Relaxed crystal structures

Mg2PtSn (P63/mmc), relaxed in r2SCAN:
{"group": "P6_3/mmc", "cell": {"a": 4.611, "c": 8.467}, "sites": [["Mg", "4f", "1/3", "2/3", 0.5762], ["Pt", "2c", "1/3", "2/3", 0.25], ["Sn", "2b", 0, 0, 0.25]]}

Mg32Pt16GaSn15 (Fmm2), relaxed in r2SCAN:
{"group": "Fmm2", "cell": {"a": 16.939, "b": 18.382, "c": 15.933}, "sites": [["Mg", "8d", 0.0864, 0, 0], ["Mg", "8d", 0.0855, 0, 0.4921], ["Mg", "8d", 0.1615, 0, 0.6641], ["Mg", "8d", 0.1643, 0, 0.1651], ["Mg", "16e", 0.0853, 0.1183, 0.255], ["Mg", "16e", 0.0864, 0.1257, 0.7493], ["Mg", "16e", 0.0864, 0.2487, 0.0021], ["Mg", "16e", 0.1622, 0.2463, 0.1694], ["Mg", "16e", 0.1631, 0.1248, 0.917], ["Mg", "16e", 0.1634, 0.1265, 0.4179], ["Pt", "4a", 0, 0, 0.1747], ["Pt", "4a", 0, 0, 0.6675], ["Pt", "8b", 0.25, 0.25, 0.0001], ["Pt", "8c", 0, 0.1197, 0.4131], ["Pt", "8c", 0, 0.1255, 0.9187], ["Pt", "8c", 0, 0.2486, 0.6665], ["Pt", "8d", 0.2495, 0, 0.0006], ["Pt", "16e", 0.2499, 0.125, 0.7507], ["Ga", "4a", 0, 0, 0.3341], ["Sn", "4a", 0, 0, 0.834], ["Sn", "8b", 0.25, 0.25, 0.3338], ["Sn", "8c", 0, 0.124, 0.0867], ["Sn", "8c", 0, 0.1238, 0.5812], ["Sn", "8c", 0, 0.2485, 0.3341], ["Sn", "8d", 0.2496, 0, 0.8335], ["Sn", "16e", 0.2482, 0.1255, 0.5841]]}

Mg32WPt16Sn15 (Fmm2), relaxed in r2SCAN:
{"group": "Fmm2", "cell": {"a": 16.848, "b": 18.41, "c": 15.998}, "sites": [["Mg", "8d", 0.0853, 0, 0], ["Mg", "8d", 0.0873, 0, 0.4918], ["Mg", "8d", 0.1607, 0, 0.8359], ["Mg", "8d", 0.1649, 0, 0.3162], ["Mg", "16e", 0.0858, 0.1285, 0.2478], ["Mg", "16e", 0.0865, 0.1221, 0.741], ["Mg", "16e", 0.0878, 0.2397, 0.9939], ["Mg", "16e", 0.1596, 0.1312, 0.5718], ["Mg", "16e", 0.1631, 0.2471, 0.8276], ["Mg", "16e", 0.1671, 0.1156, 0.0867], ["W", "4a", 0, 0, 0.6585], ["Pt", "4a", 0, 0, 0.3325], ["Pt", "4a", 0, 0, 0.8145], ["Pt", "8b", 0.25, 0.25, 0.4944], ["Pt", "8c", 0, 0.1175, 0.5821], ["Pt", "8c", 0, 0.1228, 0.0778], ["Pt", "8c", 0, 0.2479, 0.8262], ["Pt", "8d", 0.2477, 0, 0.9968], ["Pt", "16e", 0.2493, 0.1245, 0.2447], ["Sn", "4a", 0, 0, 0.1668], ["Sn", "8b", 0.25, 0.25, 0.1613], ["Sn", "8c", 0, 0.121, 0.9095], ["Sn", "8c", 0, 0.1291, 0.4137], ["Sn", "8c", 0, 0.2495, 0.6584], ["Sn", "8d", 0.2163, 0, 0.6615], ["Sn", "16e", 0.2495, 0.1243, 0.4114]]}

Mg32MnPt16Sn15 (Fmm2), relaxed in r2SCAN:
{"group": "Fmm2", "cell": {"a": 16.934, "b": 18.402, "c": 15.958}, "sites": [["Mg", "8d", 0.085, 0, 0], ["Mg", "8d", 0.0867, 0, 0.4931], ["Mg", "8d", 0.1619, 0, 0.8289], ["Mg", "8d", 0.1636, 0, 0.3276], ["Mg", "16e", 0.0847, 0.1192, 0.2395], ["Mg", "16e", 0.0868, 0.1257, 0.7437], ["Mg", "16e", 0.0868, 0.2499, 0.4921], ["Mg", "16e", 0.1625, 0.2464, 0.3245], ["Mg", "16e", 0.1626, 0.1254, 0.0766], ["Mg", "16e", 0.1635, 0.125, 0.576], ["Mn", "4a", 0, 0, 0.1595], ["Pt", "4a", 0, 0, 0.3237], ["Pt", "4a", 0, 0, 0.8254], ["Pt", "8b", 0.25, 0.25, 0.4935], ["Pt", "8c", 0, 0.123, 0.0777], ["Pt", "8c", 0, 0.1251, 0.5755], ["Pt", "8c", 0, 0.2492, 0.8263], ["Pt", "8d", 0.2495, 0, 0.4932], ["Pt", "16e", 0.2498, 0.1251, 0.7431], ["Sn", "4a", 0, 0, 0.6594], ["Sn", "8b", 0.25, 0.25, 0.1597], ["Sn", "8c", 0, 0.1242, 0.9107], ["Sn", "8c", 0, 0.1248, 0.4084], ["Sn", "8c", 0, 0.2491, 0.1593], ["Sn", "8d", 0.2498, 0, 0.6602], ["Sn", "16e", 0.2477, 0.1253, 0.9097]]}

Mg32MnPt16Sn15 (Fmm2), relaxed in PBEsol:
{"group": "Fmm2", "cell": {"a": 16.869, "b": 18.357, "c": 15.918}, "sites": [["Mg", "8d", 0.0854, 0, 0], ["Mg", "8d", 0.0868, 0, 0.4915], ["Mg", "8d", 0.1613, 0, 0.8272], ["Mg", "8d", 0.1638, 0, 0.3267], ["Mg", "16e", 0.085, 0.1175, 0.2365], ["Mg", "16e", 0.087, 0.1259, 0.7421], ["Mg", "16e", 0.0869, 0.2494, 0.4898], ["Mg", "16e", 0.162, 0.2454, 0.3222], ["Mg", "16e", 0.1632, 0.1248, 0.5742], ["Mg", "16e", 0.1626, 0.1261, 0.0744], ["Mn", "4a", 0, 0, 0.1574], ["Pt", "4a", 0, 0, 0.32], ["Pt", "4a", 0, 0, 0.8236], ["Pt", "8b", 0.25, 0.25, 0.4917], ["Pt", "8c", 0, 0.1218, 0.0768], ["Pt", "8c", 0, 0.1251, 0.5731], ["Pt", "8c", 0, 0.249, 0.8247], ["Pt", "8d", 0.2495, 0, 0.4911], ["Pt", "16e", 0.2499, 0.125, 0.7411], ["Sn", "4a", 0, 0, 0.6577], ["Sn", "8b", 0.25, 0.25, 0.1579], ["Sn", "8c", 0, 0.124, 0.9093], ["Sn", "8c", 0, 0.1245, 0.4058], ["Sn", "8c", 0, 0.2489, 0.1574], ["Sn", "8d", 0.2494, 0, 0.1582], ["Sn", "16e", 0.2469, 0.1255, 0.9077]]}

Mg32Pt16CuSn15 (Fmm2), relaxed in r2SCAN:
{"group": "Fmm2", "cell": {"a": 16.952, "b": 18.361, "c": 15.947}, "sites": [["Mg", "8d", 0.0848, 0, 0], ["Mg", "8d", 0.0861, 0, 0.4736], ["Mg", "8d", 0.1589, 0, 0.8182], ["Mg", "8d", 0.1671, 0, 0.3136], ["Mg", "16e", 0.0841, 0.1085, 0.2157], ["Mg", "16e", 0.0858, 0.2493, 0.9739], ["Mg", "16e", 0.0873, 0.1251, 0.7272], ["Mg", "16e", 0.1605, 0.2422, 0.3049], ["Mg", "16e", 0.1625, 0.1251, 0.5578], ["Mg", "16e", 0.1647, 0.1287, 0.0584], ["Pt", "4a", 0, 0, 0.3095], ["Pt", "4a", 0, 0, 0.8025], ["Pt", "8b", 0.25, 0.25, 0.4775], ["Pt", "8c", 0, 0.1243, 0.0606], ["Pt", "8c", 0, 0.1266, 0.5561], ["Pt", "8c", 0, 0.245, 0.8111], ["Pt", "8d", 0.2498, 0, 0.4759], ["Pt", "16e", 0.2492, 0.1247, 0.2258], ["Cu", "4a", 0, 0, 0.1438], ["Sn", "4a", 0, 0, 0.6382], ["Sn", "8b", 0.25, 0.25, 0.1435], ["Sn", "8c", 0, 0.1198, 0.8949], ["Sn", "8c", 0, 0.1268, 0.3881], ["Sn", "8c", 0, 0.2486, 0.1444], ["Sn", "8d", 0.2492, 0, 0.6432], ["Sn", "16e", 0.2459, 0.1262, 0.8922]]}

Mg33Pt16Sn15 (Fmm2), no spin, relaxed in r2SCAN:
{"group": "Fmm2", "cell": {"a": 16.955, "b": 18.425, "c": 15.951}, "sites": [["Mg", "8d", 0.0866, 0, 0], ["Mg", "8d", 0.0848, 0, 0.4955], ["Mg", "8d", 0.1621, 0, 0.6645], ["Mg", "8d", 0.1625, 0, 0.1663], ["Mg", "16e", 0.0847, 0.1217, 0.2515], ["Mg", "16e", 0.0864, 0.1254, 0.7493], ["Mg", "16e", 0.0866, 0.2502, 0.0003], ["Mg", "16e", 0.1625, 0.2478, 0.1676], ["Mg", "16e", 0.1632, 0.1252, 0.9168], ["Mg", "16e", 0.1619, 0.1246, 0.4158], ["Pt", "4a", 0, 0, 0.1665], ["Pt", "4a", 0, 0, 0.6671], ["Pt", "8b", 0.25, 0.25, -0.0003], ["Pt", "8c", 0, 0.1242, 0.4157], ["Pt", "8c", 0, 0.1251, 0.9167], ["Pt", "8c", 0, 0.2494, 0.6664], ["Pt", "8d", 0.2496, 0, -0.0002], ["Pt", "16e", 0.2496, 0.1251, 0.7499], ["Mg", "4a", 0, 0, 0.3328], ["Sn", "4a", 0, 0, 0.8334], ["Sn", "8b", 0.25, 0.25, 0.3333], ["Sn", "8c", 0, 0.1252, 0.0838], ["Sn", "8c", 0, 0.1243, 0.5823], ["Sn", "8c", 0, 0.2493, 0.3333], ["Sn", "8d", 0.2488, 0, 0.8328], ["Sn", "16e", 0.2485, 0.1251, 0.5831]]}

NaMg32Pt16Sn15 (Fmm2), relaxed in PBEsol:
{"group": "Fmm2", "cell": {"a": 16.876, "b": 18.402, "c": 15.972}, "sites": [["Na", "4a", 0, 0, 0], ["Mg", "8d", 0.0854, 0, 0.1629], ["Mg", "8d", 0.0872, 0, 0.6681], ["Mg", "8d", 0.1624, 0, 0.3319], ["Mg", "8d", 0.1625, 0, 0.8333], ["Mg", "16e", 0.0852, 0.122, 0.9189], ["Mg", "16e", 0.0875, 0.1248, 0.4178], ["Mg", "16e", 0.0871, 0.2487, 0.1679], ["Mg", "16e", 0.1618, 0.1251, 0.0834], ["Mg", "16e", 0.1633, 0.1255, 0.5852], ["Mg", "16e", 0.1625, 0.248, 0.8351], ["Pt", "4a", 0, 0, 0.3375], ["Pt", "4a", 0, 0, 0.8258], ["Pt", "8b", 0.25, 0.25, 0.1669], ["Pt", "8c", 0, 0.1251, 0.5846], ["Pt", "8c", 0, 0.1299, 0.088], ["Pt", "8c", 0, 0.2487, 0.3342], ["Pt", "8d", 0.2499, 0, 0.1671], ["Pt", "16e", 0.2498, 0.125, 0.9172], ["Sn", "4a", 0, 0, 0.5026], ["Sn", "8b", 0.25, 0.25, 0.0005], ["Sn", "8c", 0, 0.1234, 0.252], ["Sn", "8c", 0, 0.1268, 0.7509], ["Sn", "8c", 0, 0.2499, 0.5002], ["Sn", "8d", 0.2491, 0, 0.5003], ["Sn", "16e", 0.2483, 0.1252, 0.2506]]}

LiMg32Pt16Sn15 (Fmm2), relaxed in r2SCAN:
{"group": "Fmm2", "cell": {"a": 16.949, "b": 18.374, "c": 15.949}, "sites": [["Li", "4a", 0, 0, 0], ["Mg", "8d", 0.0845, 0, 0.1515], ["Mg", "8d", 0.0865, 0, 0.6682], ["Mg", "8d", 0.1606, 0, 0.3279], ["Mg", "8d", 0.1649, 0, 0.8309], ["Mg", "16e", 0.084, 0.1138, 0.9239], ["Mg", "16e", 0.0864, 0.2497, 0.1685], ["Mg", "16e", 0.087, 0.1253, 0.4158], ["Mg", "16e", 0.1615, 0.2442, 0.8367], ["Mg", "16e", 0.1631, 0.125, 0.5844], ["Mg", "16e", 0.1633, 0.127, 0.0838], ["Pt", "4a", 0, 0, 0.3378], ["Pt", "4a", 0, 0, 0.8339], ["Pt", "8b", 0.25, 0.25, 0.1659], ["Pt", "8c", 0, 0.1241, 0.0824], ["Pt", "8c", 0, 0.1259, 0.5858], ["Pt", "8c", 0, 0.2468, 0.3326], ["Pt", "8d", 0.2495, 0, 0.6669], ["Pt", "16e", 0.2499, 0.1249, 0.9169], ["Sn", "4a", 0, 0, 0.5028], ["Sn", "8b", 0.25, 0.25, 0.4998], ["Sn", "8c", 0, 0.1216, 0.2484], ["Sn", "8c", 0, 0.126, 0.7535], ["Sn", "8c", 0, 0.2487, 0.9994], ["Sn", "8d", 0.2497, 0, 0.4996], ["Sn", "16e", 0.2468, 0.1258, 0.2504]]}

Mg32Pt16AlSn15 (Fmm2), relaxed in r2SCAN:
{"group": "Fmm2", "cell": {"a": 16.94, "b": 18.378, "c": 15.935}, "sites": [["Mg", "8d", 0.0854, 0, 0], ["Mg", "8d", 0.0867, 0, 0.495], ["Mg", "8d", 0.1619, 0, 0.8294], ["Mg", "8d", 0.1636, 0, 0.3284], ["Mg", "16e", 0.0853, 0.1197, 0.2399], ["Mg", "16e", 0.0861, 0.1258, 0.745], ["Mg", "16e", 0.0866, 0.248, 0.4918], ["Mg", "16e", 0.1633, 0.1248, 0.5777], ["Mg", "16e", 0.1628, 0.126, 0.0763], ["Mg", "16e", 0.1625, 0.247, 0.3249], ["Pt", "4a", 0, 0, 0.3167], ["Pt", "4a", 0, 0, 0.8277], ["Pt", "8b", 0.25, 0.25, 0.494], ["Pt", "8c", 0, 0.118, 0.0821], ["Pt", "8c", 0, 0.1253, 0.5756], ["Pt", "8c", 0, 0.2493, 0.8273], ["Pt", "8d", 0.2494, 0, 0.4937], ["Pt", "16e", 0.2496, 0.1251, 0.7436], ["Al", "4a", 0, 0, 0.1599], ["Sn", "4a", 0, 0, 0.6609], ["Sn", "8b", 0.25, 0.25, 0.1602], ["Sn", "8c", 0, 0.1232, 0.4076], ["Sn", "8c", 0, 0.1245, 0.9133], ["Sn", "8c", 0, 0.2483, 0.1595], ["Sn", "8d", 0.2496, 0, 0.6607], ["Sn", "16e", 0.2487, 0.1253, 0.9102]]}

Mg32Pt16ZnSn15 (Fmm2), relaxed in r2SCAN:
{"group": "Fmm2", "cell": {"a": 16.94, "b": 18.374, "c": 15.943}, "sites": [["Mg", "8d", 0.085, 0, 0], ["Mg", "8d", 0.0864, 0, 0.4861], ["Mg", "8d", 0.1607, 0, 0.825], ["Mg", "8d", 0.1651, 0, 0.3229], ["Mg", "16e", 0.0846, 0.1151, 0.2306], ["Mg", "16e", 0.0863, 0.2498, 0.4853], ["Mg", "16e", 0.0869, 0.1255, 0.7379], ["Mg", "16e", 0.1618, 0.2447, 0.3173], ["Mg", "16e", 0.163, 0.125, 0.5695], ["Mg", "16e", 0.1637, 0.1269, 0.0697], ["Pt", "4a", 0, 0, 0.3167], ["Pt", "4a", 0, 0, 0.8176], ["Pt", "8b", 0.25, 0.25, 0.4877], ["Pt", "8c", 0, 0.1223, 0.0725], ["Pt", "8c", 0, 0.1258, 0.5681], ["Pt", "8c", 0, 0.2476, 0.8209], ["Pt", "8d", 0.2496, 0, 0.4869], ["Pt", "16e", 0.2498, 0.1249, 0.2368], ["Zn", "4a", 0, 0, 0.1535], ["Sn", "4a", 0, 0, 0.6518], ["Sn", "8b", 0.25, 0.25, 0.1539], ["Sn", "8c", 0, 0.1225, 0.9055], ["Sn", "8c", 0, 0.1252, 0.4003], ["Sn", "8c", 0, 0.2486, 0.1539], ["Sn", "8d", 0.2492, 0, 0.654], ["Sn", "16e", 0.247, 0.1257, 0.9033]]}

Mg32MoPt16Sn15 (P1), relaxed in r2SCAN:
{"group": "P1", "cell": {"a": 11.637, "b": 12.175, "c": 11.631, "alpha": 116.85, "beta": 87.25, "gamma": 62.7}, "sites": [["Mg", "1a", 0.4964, 0.75, 0.0798], ["Mg", "1a", 0.2651, 0.7155, 0.1692], ["Mg", "1a", 0.0887, 0.804, 1.0026], ["Mg", "1a", 0.6843, 0.71, 0.2298], ["Mg", "1a", 0.9754, 0.765, 0.5951], ["Mg", "1a", 0.7486, 0.7185, 0.6873], ["Mg", "1a", 0.5909, 0.7748, 0.4974], ["Mg", "1a", 0.1935, 0.6986, 0.7233], ["Mg", "1a", 0.6326, 0.009, 0.9588], ["Mg", "1a", 0.4138, -0.042, -0.003], ["Mg", "1a", 0.1605, -0.0019, 0.9088], ["Mg", "1a", 0.8048, -0.0381, 0.137], ["Mg", "1a", 0.1263, 0.0075, 0.4667], ["Mg", "1a", 0.9085, -0.0401, 0.4994], ["Mg", "1a", 0.6587, -0.0001, 0.3962], ["Mg", "1a", 0.303, -0.0333, 0.6327], ["Mg", "1a", 0.7811, 0.2209, 0.7876], ["Mg", "1a", 0.5113, 0.2667, 0.9169], ["Mg", "1a", 0.351, 0.2109, 0.7364], ["Mg", "1a", 0.8766, 0.2969, 0.0471], ["Mg", "1a", 0.2856, 0.2242, 0.2794], ["Mg", "1a", 0.0137, 0.26, 0.4181], ["Mg", "1a", 0.8838, 0.1825, 0.2106], ["Mg", "1a", 0.3767, 0.28, 0.5357], ["Mg", "1a", 0.8803, 0.4455, 0.7053], ["Mg", "1a", 0.6116, 0.4997, 0.789], ["Mg", "1a", 0.4857, 0.4592, 0.5726], ["Mg", "1a", 0.0882, 0.5101, 0.8557], ["Mg", "1a", 0.3805, 0.4492, 0.2051], ["Mg", "1a", 0.1103, 0.5118, 0.2978], ["Mg", "1a", 0.9787, 0.4791, 0.0822], ["Mg", "1a", 0.5993, 0.4902, 0.3468], ["Pt", "1a", 0.3337, 0.7577, 0.9228], ["Pt", "1a", 0.4277, 0.7482, 0.3383], ["Pt", "1a", 0.838, 0.7479, 0.4024], ["Pt", "1a", 0.9266, 0.7495, 0.8336], ["Pt", "1a", 0.4813, -0.0238, 0.7778], ["Pt", "1a", 0.5559, -0.0238, 0.1867], ["Pt", "1a", 1.0008, -0.0212, 0.2739], ["Pt", "1a", 0.0513, -0.0238, 0.6855], ["Pt", "1a", 0.5827, 0.2433, 0.6581], ["Pt", "1a", 0.669, 0.2468, 0.089], ["Pt", "1a", 0.0915, 0.2256, 0.1639], ["Pt", "1a", 0.1647, 0.2489, 0.5995], ["Pt", "1a", 0.7214, 0.4802, 0.5416], ["Pt", "1a", 0.7834, 0.4828, 0.9506], ["Pt", "1a", 0.2244, 0.4769, 0.0378], ["Pt", "1a", 0.2891, 0.4742, 0.4462], ["Mo", "1a", 0.1975, -0.0134, 0.1721], ["Sn", "1a", 0.3612, 0.0029, 0.3595], ["Sn", "1a", 0.663, -0.0091, 0.6481], ["Sn", "1a", 0.8927, 0.0014, 0.8873], ["Sn", "1a", 0.2578, 0.2258, -0.0115], ["Sn", "1a", 0.5417, 0.2327, 0.2774], ["Sn", "1a", 0.7642, 0.219, 0.4757], ["Sn", "1a", 0.0352, 0.2345, 0.7841], ["Sn", "1a", 0.3584, 0.4983, 0.8533], ["Sn", "1a", 0.5866, 0.4936, 0.0935], ["Sn", "1a", 0.8663, 0.4941, 0.3563], ["Sn", "1a", 0.0876, 0.4917, 0.5914], ["Sn", "1a", 0.4769, 0.7325, 0.7085], ["Sn", "1a", 0.7668, 0.7219, -0.0195], ["Sn", "1a", -0.0099, 0.7384, 0.2107], ["Sn", "1a", 0.2668, 0.7202, 0.4853]]}

Mg2PtSn (Pbca), no spin, relaxed in r2SCAN:
{"group": "Pbca", "cell": {"a": 8.008, "b": 8.486, "c": 9.2}, "sites": [["Mg", "8c", 0.0393, 0.0765, 0.1495], ["Mg", "8c", 0.132, 0.0732, 0.5753], ["Pt", "8c", 0.0799, 0.7472, 0.1042], ["Sn", "8c", 0.2492, 0.7005, 0.8559]]}

Mg32CrPt16Sn15 (Fmm2), relaxed in r2SCAN:
{"group": "Fmm2", "cell": {"a": 16.934, "b": 18.426, "c": 15.947}, "sites": [["Mg", "8d", 0.0849, 0, 0], ["Mg", "8d", 0.0866, 0, 0.4911], ["Mg", "8d", 0.1616, 0, 0.8277], ["Mg", "8d", 0.1637, 0, 0.3261], ["Mg", "16e", 0.0846, 0.1184, 0.2376], ["Mg", "16e", 0.0869, 0.1257, 0.742], ["Mg", "16e", 0.0867, 0.2497, 0.9906], ["Mg", "16e", 0.1623, 0.246, 0.3227], ["Mg", "16e", 0.1625, 0.1255, 0.075], ["Mg", "16e", 0.1634, 0.125, 0.5741], ["Cr", "4a", 0, 0, 0.1587], ["Pt", "4a", 0, 0, 0.3252], ["Pt", "4a", 0, 0, 0.8233], ["Pt", "8b", 0.25, 0.25, 0.4915], ["Pt", "8c", 0, 0.1243, 0.0751], ["Pt", "8c", 0, 0.1251, 0.5743], ["Pt", "8c", 0, 0.2489, 0.8249], ["Pt", "8d", 0.2496, 0, 0.4912], ["Pt", "16e", 0.25, 0.125, 0.2411], ["Sn", "4a", 0, 0, 0.6575], ["Sn", "8b", 0.25, 0.25, 0.1578], ["Sn", "8c", 0, 0.1239, 0.9086], ["Sn", "8c", 0, 0.1254, 0.4072], ["Sn", "8c", 0, 0.2492, 0.158], ["Sn", "8d", 0.2497, 0, 0.1583], ["Sn", "16e", 0.2474, 0.1254, 0.9078]]}

Mg32Pt16AlSn15 (Fmm2), relaxed in MS2:
{"group": "Fmm2", "cell": {"a": 16.888, "b": 18.401, "c": 15.958}, "sites": [["Mg", "8d", 0.0862, 0, 0], ["Mg", "8d", 0.0873, 0, 0.495], ["Mg", "8d", 0.1616, 0, 0.829], ["Mg", "8d", 0.1632, 0, 0.3285], ["Mg", "16e", 0.0861, 0.1194, 0.2393], ["Mg", "16e", 0.0867, 0.1258, 0.7449], ["Mg", "16e", 0.0872, 0.2477, 0.4914], ["Mg", "16e", 0.1624, 0.1264, 0.0758], ["Mg", "16e", 0.1621, 0.2469, 0.3245], ["Mg", "16e", 0.1629, 0.1247, 0.5775], ["Pt", "4a", 0, 0, 0.3161], ["Pt", "4a", 0, 0, 0.8274], ["Pt", "8b", 0.25, 0.25, 0.4938], ["Pt", "8c", 0, 0.118, 0.0819], ["Pt", "8c", 0, 0.1253, 0.5749], ["Pt", "8c", 0, 0.2491, 0.8271], ["Pt", "8d", 0.2495, 0, 0.4934], ["Pt", "16e", 0.2496, 0.1251, 0.7434], ["Al", "4a", 0, 0, 0.1594], ["Sn", "4a", 0, 0, 0.6606], ["Sn", "8b", 0.25, 0.25, 0.16], ["Sn", "8c", 0, 0.1231, 0.4069], ["Sn", "8c", 0, 0.1244, 0.9133], ["Sn", "8c", 0, 0.2483, 0.1592], ["Sn", "8d", 0.25, 0, 0.1604], ["Sn", "16e", 0.2486, 0.1253, 0.91]]}
